Relaxed structures: amorphous B38Si34Al28 oxynitride with 44% N

A learned potential made each cell by melting and quenching, and DFT then relaxed it at 0 K.

A cell of the glass, with its volume free (Al12B16N26O33Si15), relaxed in r2SCAN+rVV10:
102
Lattice="10.7224 0 0 0 10.7224 0 0 0 10.7224" pbc="T T T"
B 3.042 3.458 0.047
O 1.917 4.255 0.037
O 7.085 5.279 0.33
N 4.334 4.005 0.54
O 3.498 8.238 0.553
N 9.499 7.094 0.813
B 6.096 10.478 0.857
Al 8.638 5.456 1.085
N 10.44 4.296 1.195
Si 7.035 2.141 1.37
N 2.323 10.689 1.413
O 8.592 2.007 1.624
N 6.418 0.546 1.893
O 0.798 8.639 1.867
Al 2.547 8.861 1.89
Al 10.089 2.584 2.034
Si 4.562 3.337 2.092
O 0.707 1.619 2.156
Si 10.374 7.618 2.2
N 6.248 3.306 2.332
B 1.52 0.568 2.426
Si 0.381 4.801 2.725
O 3.806 2.1 2.768
O 8.294 5.205 2.797
O 1.781 4.175 3.139
N 0.364 6.376 3.096
O 3.429 7.964 3.214
O 4.247 4.509 3.256
O 9.989 3.724 3.572
O 9.475 8.111 3.631
O 1.519 0.045 3.75
Si 6.488 0.205 3.656
B 8.71 4.334 3.725
O 7.311 9.511 3.759
Al 6.103 4.316 3.914
Si 2.916 4.503 4.24
O 5.71 6.058 4.209
Si 4.117 7.066 4.337
O 7.485 1.268 4.377
N 5.006 0.17 4.453
Al 4.18 1.819 4.485
Si 8.664 9.222 4.581
Al 0.058 7.15 4.726
O 9.726 10.44 4.714
N 7.851 4.087 4.884
Si 0.603 10.261 5.019
O 5.471 3.003 5.083
O 2.879 3.103 5.128
N 3.054 5.935 5.121
B 6.166 6.819 5.311
N 5.195 7.898 5.404
N 0.899 8.602 5.396
Al 7.087 2.461 5.54
O 9.864 5.98 5.553
Al 4.77 9.62 5.719
Si 8.543 5.24 6.052
N 7.318 6.469 6.096
O 8.309 8.699 6.094
O 3.005 9.594 6.208
N 1.112 0.389 6.436
B 1.881 8.549 6.441
B 2.505 0.162 6.52
B 7.537 7.752 6.801
N 3.46 1.188 6.851
Al 2.769 2.9 6.896
Al 2.919 6.102 7.067
N 9.269 4.195 7.294
O 5.351 10.373 7.287
N 7.371 2.296 7.441
B 8.81 2.871 7.546
O 3.671 4.22 7.514
B 4.621 0.786 7.594
O 1.122 2.936 7.571
N 2.018 7.768 7.555
N 1.193 5.575 7.667
N 4.686 6.262 7.784
N 9.493 1.67 7.881
B 8.236 1.043 7.996
Al 0.508 1.222 7.983
Si 0.196 4.302 7.977
B 4.792 4.902 8.05
N 6.768 7.985 7.956
B 0.984 6.932 8.162
B 5.432 7.403 8.168
O 5.082 1.562 8.592
O 7.761 10.695 8.568
Al 6.395 9.625 8.678
Si 6.274 2.611 8.808
O 4.667 8.395 8.814
N 5.766 4.225 8.85
N 0.036 7.277 9.177
O 0.994 0.78 9.582
O 10.556 4.067 9.562
O 3.285 10.381 9.653
Si 4.171 9.128 10.165
B 10.147 7.256 10.299
Si 2.291 0.622 10.547
O 2.97 2.131 10.538
N 6.714 2.601 10.468
N 5.777 9.797 10.497
Si 5.954 4.224 10.572
B 0.547 4.199 10.706

A cell of the glass, with its volume free (Al12B16N26O33Si15), relaxed in r2SCAN+rVV10:
102
Lattice="10.7739 0 0 0 10.7739 0 0 0 10.7739" pbc="T T T"
N 0.145 8.996 0.031
O 7.507 9.53 0.266
B 3.699 10.02 0.443
Al 3.195 2.054 0.605
N 7.168 6.702 0.718
Si 8.145 8.089 0.687
N 2.863 8.85 0.751
O 6.665 1.14 0.938
N 1.588 2.952 0.86
Si 6.241 10.305 0.887
O 5.328 4.945 1.006
N 3.335 0.406 1.116
Al 5.601 3.266 1.06
B 10.486 9.231 1.423
B 7.717 1.739 1.651
O 7.353 3.106 1.736
Si 6.065 6.074 1.887
B 1.167 3.545 2.039
N 9.204 8.678 1.976
Al 2.311 10.053 2.105
O 8.825 1.219 2.189
O 4.304 2.724 2.177
O 5.125 7.228 2.45
O 5.952 9.831 2.386
O 10.647 3.865 2.482
N 0.5 9.959 2.471
O 2.075 3.747 3.094
Al 10.139 0.644 3.238
O 6.785 5.327 3.167
Al 5.002 8.696 3.33
Al 7.38 3.76 3.43
B 8.774 8.925 3.35
Si 3.334 2.797 3.483
N 3.358 9.77 3.625
O 2.751 1.286 3.731
O 6.607 2.411 4.132
Si 10.615 3.609 4.107
O 7.995 8.011 4.059
B 3.67 0.302 4.174
Al 0.273 8.882 4.15
N 9.448 9.951 4.285
N 0.027 1.935 4.477
O 8.902 3.955 4.474
B 3.093 8.692 4.64
O 10.186 7.372 4.676
O 7.265 10.694 4.671
B 8.823 7.267 4.905
N 1.766 8.263 4.931
Si 6.261 1.137 5.042
N 3.789 3.343 5.043
N 4.356 8.127 4.996
N 4.662 0.713 5.105
N 0.42 4.861 5.148
B 3.543 4.63 5.272
B 8.479 10.515 5.268
N 3.236 5.909 5.397
Al 1.408 6.515 5.39
B 4.403 6.822 5.491
Si 8.709 4.75 5.943
N 8.331 6.406 5.948
O 5.528 6.27 6.034
Al 0.907 1.592 6.075
Al 3.938 1.929 6.344
N 8.693 0.259 6.595
O 6.599 1.54 6.6
O 7.26 4.343 6.583
O 2.488 0.922 6.691
Si 0.551 4.48 6.791
Si 6.853 5.955 6.837
O 1.193 3.055 6.994
B 7.802 1.299 7.19
O 9.692 4.263 7.22
O 0.225 0.468 7.366
N 1.284 5.917 7.433
B 9.725 10.745 7.577
O 4.319 2.766 7.799
O 10.646 7.917 8.097
O 8.254 2.013 8.244
Al 1.841 0.38 8.291
B 0.848 7.023 8.33
N 6.641 6.284 8.487
N 4.226 5.454 8.72
B 5.195 6.539 8.74
O 9.44 10.044 8.702
Al 8.996 3.457 8.813
Si 2.522 5.708 8.859
Si 3.984 3.727 9.019
N 4.783 7.855 8.953
O 2.078 9.624 8.981
N 2.309 4.109 9.328
Si 9.916 8.654 9.397
O 10.484 3.072 9.544
N 1.713 7.064 9.481
O 2.009 1.577 9.559
B 5.011 8.885 9.668
O 8.301 4.712 9.757
Si 7.711 6.206 9.868
Si 1.214 2.967 9.975
N 8.826 7.541 9.971
Si 1.808 8.643 10.264
O 4.53 2.887 10.39
N 5.001 9.966 10.512

A cell of the glass, with its volume free (Al12B17N25O32Si13), relaxed in r2SCAN+rVV10:
99
Lattice="10.2896 0 0 0 10.2896 0 0 0 10.2896" pbc="T T T"
O 4.994 7.314 0.007
B 2.071 2.99 0.137
B 1.96 9.145 0.162
N 9.048 9.758 0.167
B 7.687 10.25 0.228
Al 0.027 0.734 0.518
O 9.714 2.412 0.7
Si 9.859 8.367 0.672
N 7.578 3.579 0.829
N 4.522 9.619 0.812
Si 6.192 4.671 0.916
O 0.088 5.285 1.076
B 4.297 0.695 1.232
N 1.127 8.865 1.349
N 2.211 3.037 1.441
Si 5.052 8.137 1.422
O 7.17 0.324 1.455
B 8.548 2.814 1.489
O 6.88 6.049 1.481
N 9.011 7.263 1.675
B 7.525 7.188 1.782
N 4.999 4.291 2.024
B 9.862 6.1 1.991
N 6.681 8.325 2.087
Al 0.562 2.714 2.304
N 0.402 0.733 2.393
O 3.914 7.587 2.43
B 7.319 9.624 2.421
B 1.329 9.891 2.422
N 4.055 1.189 2.539
Al 3.764 3.024 2.506
N 8.828 2.483 2.906
O 0.003 5.858 3.317
N 2.372 9.834 3.41
Si 9.298 0.881 3.468
B 1.232 5.025 3.544
N 8.16 9.877 3.538
Si 5.398 4.7 3.649
B 3.512 0.434 3.666
O 0.972 3.716 3.675
N 2.509 5.566 3.79
O 6.977 4.636 3.932
Si 3.649 6.866 3.856
Al 7.921 3.279 4.357
N 4.107 3.611 4.374
N 5.088 6.212 4.366
O 0.536 8.086 4.513
B 3.136 4.621 4.844
Si 1.888 8.874 4.758
N 6.627 2.148 4.92
Al 9.814 6.723 4.871
O 8.099 7.088 4.869
O 9.918 1.031 4.983
O 3.157 7.895 5.045
Al 7.905 8.853 5.048
N 3.95 0.621 5.121
Al 6.411 6.746 5.503
O 9.007 3.791 5.585
O 6.228 8.65 5.669
Al 4.916 2.536 5.799
B 6.891 1.435 6.017
O 0.201 5.571 6.05
O 1.794 9.95 5.976
B 2.843 0.567 6.067
O 2.789 4.864 6.099
B 10.054 4.212 6.256
O 9.11 9.137 6.264
Si 9.639 0.342 6.446
Al 5.1 9.776 6.498
O 8.119 1.055 6.768
N 5.838 1.133 7.019
O 0.49 3.418 7.13
O 5.024 3.806 7.084
Al 1.762 5.875 7.061
O 6.443 6.022 7.055
O 2.927 1.313 7.186
O 1.398 7.549 7.448
O 0.139 0.66 7.782
Si 5.365 5.154 7.909
O 4.096 6.318 8.113
Si 7.11 1.246 8.153
N 4.612 9.205 8.244
B 1.165 3.803 8.305
Al 1.69 1.127 8.38
O 7.742 2.636 8.566
N 1.363 5.144 8.659
B 1.343 7.721 8.767
O 8.801 4.993 9.002
Si 4.068 7.716 8.987
N 1.634 2.744 9.178
N 6.826 0.16 9.384
Si 7.642 3.993 9.423
N 6.063 4.7 9.463
Al 10.254 5.625 9.633
O 0.088 7.493 9.563
N 2.458 8.127 9.562
Si 5.073 10.243 9.565
O 1.639 0.18 9.965
O 4.446 1.395 10.25

A cell of the glass, with its volume free (Al12B16N26O33Si15), relaxed in r2SCAN+rVV10:
102
Lattice="10.481 0 0 0 10.481 0 0 0 10.481" pbc="T T T"
O 8.94 0.61 0.006
B 9.432 1.874 0.01
N 0.351 2.183 0.196
O 8.506 2.902 0.284
O 5.222 5 0.295
N 1.312 6.831 0.623
Si 7.518 0.108 0.666
B 2.642 6.311 0.779
B 3.12 1.642 0.87
N 4.471 2.165 0.866
Si 0.007 7.889 1.011
O 5.944 7.438 1.106
Si 5.194 6.049 1.522
O 7.871 9.235 1.488
O 0.496 9.273 1.623
O 7.087 1.281 1.727
Si 0.889 2.427 1.84
O 9.098 4.617 1.781
N 3.497 6.003 1.945
O 9.447 6.963 1.922
N 2.227 1.334 1.997
Al 8.288 2.635 2.154
Si 6.645 8.462 2.199
N 1.59 3.92 2.418
B 9.592 5.717 2.449
Al 5.329 2.134 2.49
O 5.408 9.446 2.491
N 10.03 1.826 2.843
O 6.151 5.709 2.781
Si 3.179 4.576 2.905
Al 0.224 10.371 2.887
O 6.863 3.2 3.037
B 2.822 0.836 3.213
N 4.497 3.73 3.419
B 1.096 4.801 3.445
N 4.165 0.952 3.546
N 10.419 5.533 3.628
Si 5.997 4.417 3.724
O 7.182 8.056 3.674
Si 5.213 10.173 3.939
O 1.777 0.128 4.008
O 9.758 9.486 4.021
O 2.252 5.071 4.278
O 6.583 0.442 4.388
B 8.123 8.015 4.636
Al 9.905 2.114 4.743
B 10.248 6.545 4.674
O 8.93 6.929 4.711
O 8.801 3.404 4.922
O 4.68 9.007 4.947
O 6.594 4.824 5.18
B 9.53 9.773 5.36
O 9.08 0.73 5.53
N 0.813 6.936 5.554
Si 1.566 0.245 5.717
N 8.207 8.959 5.834
N 0.895 1.822 5.898
Al 7.249 0.169 5.982
Si 7.833 4.136 5.976
Al 1.898 5.52 6.004
B 4.786 9.129 6.328
N 0.325 9.658 6.326
O 2.914 0.048 6.496
B 1.718 2.897 6.501
N 3.143 2.817 6.821
N 0.982 4.145 6.769
N 5.53 10.302 6.823
O 8.798 5.105 6.89
Si 0.626 7.996 6.865
Al 4.127 1.181 6.995
O 7.1 3.064 6.992
O 3.394 5.337 7.003
O 4.275 8.169 7.114
B 8.27 8.187 7.084
Al 9.952 1.003 7.488
B 3.599 3.998 7.55
O 9.565 7.716 7.463
N 7.909 0.827 7.718
B 8.047 2.274 7.661
Si 10.051 4.292 7.682
N 9.358 2.761 8.006
Al 3.541 6.922 7.997
N 7.322 7.823 8.036
N 1.668 7.323 8.066
Al 6.295 0.238 8.452
O 4.981 1.485 8.578
O 0.755 0.823 8.654
O 5.103 6.254 8.733
N 4.166 3.913 8.859
Si 6.645 6.613 8.891
Al 9.056 6.923 9.014
N 10.34 5.313 9.157
Si 1.331 6.307 9.433
B 1.243 1.516 9.698
Si 4.166 2.396 9.671
B 4.346 5.134 9.664
N 7.758 5.767 9.711
N 3.043 5.922 9.876
N 2.64 1.663 9.985
O 9.775 8.064 10.064
O 6.415 10.206 10.07
Al 8.931 4.626 10.451

A cell of the glass, with its volume free (Al12B16N26O33Si15), relaxed in r2SCAN+rVV10:
102
Lattice="10.5274 0 0 0 10.5274 0 0 0 10.5274" pbc="T T T"
O 3.091 3.358 0.001
N 7.709 2.548 0.271
O 10.074 1.391 0.647
N 4.196 8.409 0.581
Si 2.676 9.417 0.698
O 3.426 6.067 0.806
O 5.9 4.75 0.939
N 1.37 8.339 0.904
B 5.204 9.166 0.891
O 9.773 4.31 1.119
O 4.794 2.039 1.458
Si 3.46 3.014 1.509
N 5.803 10.158 1.526
Al 8.629 1.562 1.636
O 8.163 10.445 1.84
B 7.148 9.678 2.036
N 3.006 10.457 2.027
O 7.902 5.812 2.112
Si 4.581 0.637 2.225
Si 9.448 5.323 2.353
Si 3.892 5.906 2.395
Si 6.559 4.956 2.467
O 10.5 6.473 2.515
B 1.976 0.835 2.596
N 3.612 4.268 2.647
Al 1.323 7.481 2.631
O 7.116 8.42 2.564
N 2.419 2.188 2.678
O 0.716 0.444 3.024
N 5.508 6.208 3.016
N 6.842 3.556 3.358
N 2.875 6.806 3.356
N 8.615 2.024 3.559
B 8.257 3.444 3.63
Si 6.274 7.592 3.677
B 0.139 9.684 3.656
O 5.056 0.777 3.811
Si 2.52 3.552 3.753
O 1.026 4.157 3.877
N 9.214 4.502 3.87
N 1.097 8.701 3.931
N 9.452 9.942 4.201
N 4.908 8.461 4.35
Al 10.023 1.137 4.351
Al 6.808 1.748 4.36
B 10.41 4.36 4.652
Si 3.558 7.426 4.754
Si 5.32 10.001 4.939
O 6.938 10.281 4.868
N 7.405 7.509 5.032
B 1.337 8.694 5.328
N 3.051 3.522 5.387
Al 8.362 9.242 5.422
N 0.671 1.462 5.696
O 4.057 6.191 5.843
O 2.536 8.132 5.795
O 5.833 4.443 5.938
N 6.441 2.103 6.132
N 0.023 4.302 6.082
Si 4.218 4.502 6.063
B 6.864 7.089 6.175
Al 1.409 3.059 6.254
N 0.542 9.409 6.278
B 1.103 0.282 6.408
B 6.746 3.459 6.359
O 4.751 10.293 6.371
O 7.923 3.912 6.935
Si 9.366 4.581 7.249
O 6.214 6.871 7.237
N 2.193 0.256 7.333
Al 5.575 0.992 7.327
N 8.805 9.25 7.262
B 10.253 9.059 7.438
O 4.043 4.662 7.742
Al 4.532 6.474 7.714
B 2.65 1.456 7.846
O 9.105 6.08 7.76
O 4.02 1.745 8.062
N 1.825 2.727 8.085
Al 2.338 9.18 8.31
O 6.624 0.143 8.432
B 0.469 2.586 8.605
N 3.377 7.522 8.647
N 0.516 8.705 8.641
O 9.971 3.72 8.706
Si 7.873 9.672 8.665
O 10.45 1.394 8.872
Al 3.794 3.294 8.946
Al 8.378 6.828 9.166
O 5.62 3.081 9.388
O 7.406 8.26 9.36
O 5.351 6.168 9.628
O 7.585 5.287 9.828
O 2.691 10.122 9.811
O 8.907 10.362 9.757
B 9.793 0.854 9.964
Si 3.962 7.024 10.139
B 6.551 2.678 10.162
Si 0.293 8.082 10.159
Al 8.858 3.913 10.262
B 6.275 5.365 10.319
O 9.668 7.028 10.348

A cell of the glass, with its volume free (Al12B16N26O33Si15), relaxed in r2SCAN+rVV10:
102
Lattice="10.3229 0 0 0 10.3229 0 0 0 10.3229" pbc="T T T"
Si 8.651 8.557 0.058
Al 9.502 1.238 0.248
B 0.821 7.743 0.22
Si 3.419 8.587 0.543
N 4.083 7.028 0.557
N 9.831 7.64 0.841
O 1.803 8.496 0.836
N 4.693 4.632 0.858
O 7.576 9.171 1.04
Al 6.187 10.198 0.959
Si 2.142 1.986 1.119
B 4.419 6.037 1.432
N 4.483 9.553 1.412
O 4.783 1.751 1.789
B 9.518 6.832 1.979
N 9.452 1.042 2.076
O 2.047 3.36 2.056
N 2.348 0.751 2.231
O 8.431 6.091 2.225
B 5.981 2.177 2.295
B 5.198 4.543 2.278
Si 3.989 0.415 2.502
N 6.918 1.09 2.569
N 6.099 3.556 2.732
N 4.645 5.804 2.848
Al 0.667 0.448 2.913
B 8.367 1.137 2.959
O 0.155 6.775 3.033
O 0.363 9.169 3.306
O 9.551 3.913 3.623
Si 2.057 3.183 3.657
B 0.546 7.917 3.695
Al 8.728 5.517 3.889
O 4.627 0.279 3.974
O 0.922 1.985 4.064
O 3.552 2.719 4.101
B 6.538 3.625 4.114
O 3.528 8.109 4.184
Si 4.48 6.778 4.341
Al 6.263 0.691 4.414
O 1.663 4.533 4.421
N 8.61 1.341 4.535
Si 9.725 2.623 4.506
O 8.306 7.494 4.506
O 7.361 4.537 4.6
B 7.078 8.104 4.728
O 1.14 7.719 4.924
O 7.089 9.488 4.891
N 5.992 7.164 5.025
N 5.885 2.607 5.072
B 4.437 2.847 5.11
Si 2.474 8.569 5.373
O 9.775 5.784 5.487
N 3.613 5.879 5.552
O 2.36 10.16 5.628
Si 0.791 4.918 5.732
O 0.138 3.316 5.993
B 6.434 6.277 6.135
Al 8.453 0.2 6.203
B 4.409 4.871 6.164
Al 9.039 7.353 6.151
O 3.887 3.47 6.276
N 5.723 5.046 6.493
B 2.69 6.377 6.565
Al 6.603 3.423 6.706
N 9.446 8.988 6.801
N 7.567 6.633 6.918
N 2.742 7.793 6.888
O 6.885 0.684 6.994
N 1.647 5.477 7.069
Al 2.579 0.551 7.194
O 8.235 3.284 7.254
N 9.875 1.085 7.39
Si 0.259 2.578 7.506
O 4.24 0.964 7.658
N 1.945 2.232 7.878
Al 3.891 2.808 8.041
Si 10.218 9.851 7.991
B 2.648 8.466 8.149
Si 5.906 1.127 8.23
O 1.644 9.643 8.196
N 5.76 2.846 8.315
O 10.2 3.941 8.528
Si 7.21 6.527 8.566
O 3.86 4.489 8.744
Si 8.464 3.673 8.832
Al 1.047 5.483 8.823
N 5.56 6.522 8.918
N 3.647 8.446 9.131
O 8.019 7.792 9.15
B 1.892 2.101 9.347
Al 5.699 4.632 9.28
N 7.561 4.989 9.292
O 0.943 7.192 9.277
B 4.53 7.245 9.479
O 6.137 0.395 9.62
O 9.545 9.845 9.609
O 8.465 2.413 9.834
N 3.136 2.479 10.088
N 0.916 1.699 10.269
Si 3.271 4.206 10.261
O 1.849 4.924 10.262
